Relaxed point defects in Y3InN (Pm-3m)

Each is one defect in a periodic cell, named by the atoms that it adds and removes. Nearby atoms may have rearranged, and its site needn't be the most stable one. Unless it was free, the lattice is the bulk crystal's, which may come from another functional.

One interstitial Cl atom (ClIn16N16Y48, net moment 3.3 μB), relaxed in r2SCAN with the lattice free:
81
Lattice="9.652 9.652 0 0 9.652 9.6677 9.652 -9.652 0" pbc="T T T"
In 9.653 0.006 0.012
Y 9.653 -7.082 2.401
Y 7.217 -4.812 2.4
Y 12.09 -4.812 2.4
Y 4.836 -2.431 2.4
N 7.245 -2.402 2.4
Y 9.653 -2.406 2.399
N 12.062 -2.402 2.4
Y 14.471 -2.431 2.4
Y 2.566 0.006 2.401
Y 7.241 0.006 2.399
Y 12.065 0.006 2.399
Y 16.741 0.006 2.401
N 2.439 2.444 2.401
Y 4.836 2.443 2.4
N 7.245 2.415 2.4
Y 9.653 2.418 2.399
N 12.062 2.415 2.4
Y 14.471 2.443 2.4
N 16.867 2.444 2.401
Y 7.217 4.824 2.4
Y 12.09 4.824 2.4
Y 9.653 7.094 2.402
N 7.215 7.22 2.401
N 12.091 7.22 2.401
Cl 9.653 9.658 2.403
In 9.653 -4.808 4.82
Y 7.235 -2.412 4.813
Y 12.072 -2.412 4.813
In 4.839 0.006 4.82
In 9.653 0.006 4.788
In 14.467 0.006 4.82
Y 2.428 2.433 4.834
Y 7.235 2.424 4.813
Y 12.072 2.424 4.813
Y 16.879 2.433 4.834
In 4.827 4.832 4.826
In 9.653 4.82 4.82
In 14.479 4.832 4.826
Y 7.227 7.232 4.834
Y 12.08 7.232 4.834
In 9.653 9.658 5.234
Y 9.653 -2.421 7.197
Y 7.226 0.006 7.197
Y 12.08 0.006 7.197
Y 4.828 2.428 7.234
N 7.233 2.426 7.217
Y 9.653 2.433 7.197
N 12.073 2.426 7.217
Y 14.479 2.428 7.234
Y 2.423 4.833 7.234
Y 7.232 4.832 7.234
Y 12.075 4.832 7.234
Y 16.884 4.833 7.234
N 2.421 7.238 7.217
Y 4.827 7.236 7.234
Y 14.48 7.236 7.234
N 16.885 7.238 7.217
N 7.232 7.237 7.252
Y 9.653 7.232 7.271
N 12.074 7.237 7.252
Y 7.227 9.658 7.271
Y 12.08 9.658 7.271
N 7.232 12.079 7.252
Y 9.653 12.085 7.271
N 12.074 12.079 7.252
In 9.653 0.006 9.237
Y 7.228 2.431 9.636
Y 12.079 2.431 9.636
In 4.827 4.832 9.643
In 9.653 4.844 9.649
In 14.479 4.832 9.643
Y 2.427 7.233 9.636
Y 16.88 7.233 9.636
In 4.839 9.658 9.649
In 14.468 9.658 9.649
In 9.653 14.473 9.649
Y 7.233 7.238 9.654
Y 12.073 7.238 9.654
Y 7.233 12.078 9.654
Y 12.073 12.078 9.654
